Relaxed crystal structures

NaZrIrSn (F-43m), relaxed in r2SCAN:
{"group": "F-43m", "cell": {"a": 6.608}, "sites": [["Zr", "4a", 0, 0, 0], ["Sn", "4b", 0.5, 0.5, 0.5], ["Ir", "4c", 0.25, 0.25, 0.25], ["Na", "4d", 0.75, 0.75, 0.75]]}

LiZrIrPb (F-43m), relaxed in r2SCAN:
{"group": "F-43m", "cell": {"a": 6.545}, "sites": [["Zr", "4a", 0, 0, 0], ["Pb", "4b", 0.5, 0.5, 0.5], ["Ir", "4c", 0.25, 0.25, 0.25], ["Li", "4d", 0.75, 0.75, 0.75]]}
